Relaxed crystal structures

TiV3Pd8 (Pmmm), relaxed in r2SCAN:
{"group": "Pmmm", "cell": {"a": 2.775, "b": 8.337, "c": 7.569}, "sites": [["Ti", "1a", 0, 0, 0], ["V", "1c", 0, 0, 0.5], ["V", "2t", 0.5, 0.5, 0.2503], ["Pd", "2m", 0, 0.3377, 0], ["Pd", "2n", 0, 0.3374, 0.5], ["Pd", "4v", 0.5, 0.1637, 0.25]]}

Sc2TiCoPd8 (P4/mmm), relaxed in r2SCAN:
{"group": "P4/mmm", "cell": {"a": 3.951, "c": 11.639}, "sites": [["Ti", "1a", 0, 0, 0], ["Co", "1c", 0.5, 0.5, 0], ["Pd", "4i", 0, 0.5, 0.1523], ["Sc", "2g", 0, 0, 0.3332], ["Pd", "2h", 0.5, 0.5, 0.3264], ["Pd", "2e", 0, 0.5, 0.5]]}

ScTiCoPd5 (P4/mmm), relaxed in r2SCAN:
{"group": "P4/mmm", "cell": {"a": 3.912, "c": 7.726}, "sites": [["Ti", "1a", 0, 0, 0], ["Co", "1c", 0.5, 0.5, 0], ["Pd", "4i", 0, 0.5, 0.2329], ["Sc", "1b", 0, 0, 0.5], ["Pd", "1d", 0.5, 0.5, 0.5]]}

HfCoPd2 (P4/mmm), relaxed in PBEsol:
{"group": "P4/mmm", "cell": {"a": 3.84, "c": 3.93}, "sites": [["Hf", "1a", 0, 0, 0], ["Co", "1c", 0.5, 0.5, 0], ["Pd", "2e", 0, 0.5, 0.5]]}

TiCoPd2 (P4/mmm), relaxed in r2SCAN:
{"group": "P4/mmm", "cell": {"a": 3.811, "c": 7.578}, "sites": [["Co", "2f", 0, 0.5, 0], ["Ti", "2g", 0, 0, 0.2325], ["Pd", "2h", 0.5, 0.5, 0.2386], ["Pd", "2e", 0, 0.5, 0.5]]}

ScTiCoPd5 (P4/mmm), relaxed in r2SCAN:
{"group": "P4/mmm", "cell": {"a": 3.923, "c": 15.43}, "sites": [["Pd", "2f", 0, 0.5, 0], ["Ti", "2g", 0, 0, 0.1225], ["Co", "2h", 0.5, 0.5, 0.1183], ["Pd", "4i", 0, 0.5, 0.2354], ["Sc", "2g", 0, 0, 0.3737], ["Pd", "2h", 0.5, 0.5, 0.3679], ["Pd", "2e", 0, 0.5, 0.5]]}

ScTiCoPd4Pt (P4/mmm), relaxed in r2SCAN:
{"group": "P4/mmm", "cell": {"a": 3.904, "c": 7.772}, "sites": [["Ti", "1a", 0, 0, 0], ["Co", "1c", 0.5, 0.5, 0], ["Pd", "4i", 0, 0.5, 0.2321], ["Sc", "1b", 0, 0, 0.5], ["Pt", "1d", 0.5, 0.5, 0.5]]}

Sc3Ti2Co2Pd13 (P4/mmm), relaxed in r2SCAN:
{"group": "P4/mmm", "cell": {"a": 3.94, "c": 19.349}, "sites": [["Sc", "1a", 0, 0, 0], ["Pd", "1c", 0.5, 0.5, 0], ["Pd", "4i", 0, 0.5, 0.1056], ["Ti", "2g", 0, 0, 0.1989], ["Co", "2h", 0.5, 0.5, 0.1979], ["Pd", "4i", 0, 0.5, 0.29], ["Sc", "2g", 0, 0, 0.3995], ["Pd", "2h", 0.5, 0.5, 0.3952], ["Pd", "2e", 0, 0.5, 0.5]]}

Sc2ZrCoPd8 (P4/mmm), relaxed in r2SCAN:
{"group": "P4/mmm", "cell": {"a": 3.984, "c": 11.79}, "sites": [["Zr", "1a", 0, 0, 0], ["Co", "1c", 0.5, 0.5, 0], ["Pd", "4i", 0, 0.5, 0.1604], ["Sc", "2g", 0, 0, 0.3368], ["Pd", "2h", 0.5, 0.5, 0.3301], ["Pd", "2e", 0, 0.5, 0.5]]}

MgVCoPd5 (P4/mmm), relaxed in PBEsol:
{"group": "P4/mmm", "cell": {"a": 3.827, "c": 7.616}, "sites": [["V", "1a", 0, 0, 0], ["Co", "1c", 0.5, 0.5, 0], ["Pd", "4i", 0, 0.5, 0.2294], ["Mg", "1b", 0, 0, 0.5], ["Pd", "1d", 0.5, 0.5, 0.5]]}

LiV2Co2Pd7 (P4/mmm), relaxed in PBEsol:
{"group": "P4/mmm", "cell": {"a": 3.768, "c": 11.268}, "sites": [["Li", "1a", 0, 0, 0], ["Pd", "1c", 0.5, 0.5, 0], ["Pd", "4i", 0, 0.5, 0.1794], ["V", "2g", 0, 0, 0.3307], ["Co", "2h", 0.5, 0.5, 0.3376], ["Pd", "2e", 0, 0.5, 0.5]]}

MgVCoPd5 (P4/mmm), relaxed in r2SCAN:
{"group": "P4/mmm", "cell": {"a": 3.858, "c": 15.482}, "sites": [["Pd", "2f", 0, 0.5, 0], ["V", "2g", 0, 0, 0.1229], ["Co", "2h", 0.5, 0.5, 0.1189], ["Pd", "4i", 0, 0.5, 0.2341], ["Mg", "2g", 0, 0, 0.3723], ["Pd", "2h", 0.5, 0.5, 0.3667], ["Pd", "2e", 0, 0.5, 0.5]]}
